Relaxed surfaces of Ni2Sn (P63/mmc)

Miller indices refer to the conventional cell with roughly a = 4.2 Å, c = 5.4 Å. A slab's termination, or an adsorbate's site, needn't be the most stable one. Unless it was free, the lattice is the bulk crystal's, which may come from another functional.

A (11-20) slab with H added as an adsorbate (HNi16Sn8), relaxed in RPBE with the first 12 atoms held:
25
Lattice="5.3454 0 0 0 7.506 0 0 0 20.7804" pbc="T T F"
Sn 4.009 1.459 5.63
Sn 1.336 6.047 5.63
Ni 1.336 1.127 5.924
Ni 4.009 6.379 5.924
Ni 0 3.753 6.151
Ni 2.673 3.753 6.151
Ni 0 0 8.017
Ni 2.673 0 8.017
Ni 4.009 2.414 8.047
Ni 1.336 5.092 8.047
Sn 1.336 2.513 8.057
Sn 4.009 4.993 8.057
Ni 4.009 6.235 10.199
Sn 1.336 6.345 10.159
Sn 4.009 1.285 10.262
Ni 1.336 1.418 10.273
Ni 0.008 3.819 10.303
Ni 2.665 3.819 10.303
Ni 0.029 7.504 12.195
Ni 2.644 7.504 12.195
Ni 4.009 2.604 12.407
Ni 1.336 5.118 12.396
Sn 1.336 2.443 12.646
Sn 4.009 5.183 12.561
H 1.336 6.72 13.041

A (11-20) slab with S added as an adsorbate (Ni16SSn8), relaxed in RPBE with the first 12 atoms held:
25
Lattice="5.3454 0 0 0 7.506 0 0 0 20.7804" pbc="T T F"
Sn 4.009 1.459 5.63
Sn 1.336 6.047 5.63
Ni 1.336 1.127 5.924
Ni 4.009 6.379 5.924
Ni 0 3.753 6.151
Ni 2.673 3.753 6.151
Ni 0 0 8.017
Ni 2.673 0 8.017
Ni 4.009 2.414 8.047
Ni 1.336 5.092 8.047
Sn 1.336 2.513 8.057
Sn 4.009 4.993 8.057
Sn 1.336 6.31 10.2
Ni 4.009 6.286 10.172
Sn 4.009 1.31 10.253
Ni 1.336 1.379 10.286
Ni 0.019 3.798 10.262
Ni 2.654 3.798 10.262
Ni 2.699 7.505 12.254
Ni 5.319 7.505 12.254
Sn 4.009 5.055 12.419
Ni 4.009 2.502 12.467
Ni 1.336 5.07 12.471
Sn 1.336 2.434 12.654
S 1.336 6.796 13.832

A (11-20) slab with S added as an adsorbate (Ni16SSn8), relaxed in RPBE with the first 12 atoms held:
25
Lattice="5.3454 0 0 0 7.506 0 0 0 20.7804" pbc="T T F"
Sn 4.009 1.459 5.63
Sn 1.336 6.047 5.63
Ni 1.336 1.127 5.924
Ni 4.009 6.379 5.924
Ni 0 3.753 6.151
Ni 2.673 3.753 6.151
Ni 0 0 8.017
Ni 2.673 0 8.017
Ni 4.009 2.414 8.047
Ni 1.336 5.092 8.047
Sn 1.336 2.513 8.057
Sn 4.009 4.993 8.057
Sn 4.031 1.021 10.137
Ni 1.362 1.086 10.093
Ni 5.286 3.583 10.119
Ni 2.684 3.625 10.16
Sn 1.397 6.062 10.366
Ni 4.062 5.821 10.591
Ni 0.022 0.028 12.194
Ni 2.675 0.158 12.237
Sn 1.317 2.439 12.294
Ni 4.024 2.566 12.342
Ni 0.306 4.782 12.351
Sn 3.09 5.066 12.979
S 4.085 0.843 13.764

A (11-20) slab with H added as an adsorbate (HNi16Sn8), relaxed in RPBE with the first 12 atoms held:
25
Lattice="5.3454 0 0 0 7.506 0 0 0 20.7804" pbc="T T F"
Sn 4.009 1.459 5.63
Sn 1.336 6.047 5.63
Ni 1.336 1.127 5.924
Ni 4.009 6.379 5.924
Ni 0 3.753 6.151
Ni 2.673 3.753 6.151
Ni 0 0 8.017
Ni 2.673 0 8.017
Ni 4.009 2.414 8.047
Ni 1.336 5.092 8.047
Sn 1.336 2.513 8.057
Sn 4.009 4.993 8.057
Ni 0.037 3.963 10.13
Ni 3.944 6.34 10.139
Sn 1.281 6.496 10.1
Ni 2.669 3.884 10.24
Sn 3.868 1.391 10.355
Ni 1.184 1.684 10.535
Ni 5.327 7.476 12.137
Ni 2.546 7.4 12.182
Ni 4.867 2.803 12.283
Ni 1.245 5.036 12.276
Sn 3.95 5.186 12.482
Sn 2.08 2.488 12.878
H 1.234 6.645 12.998
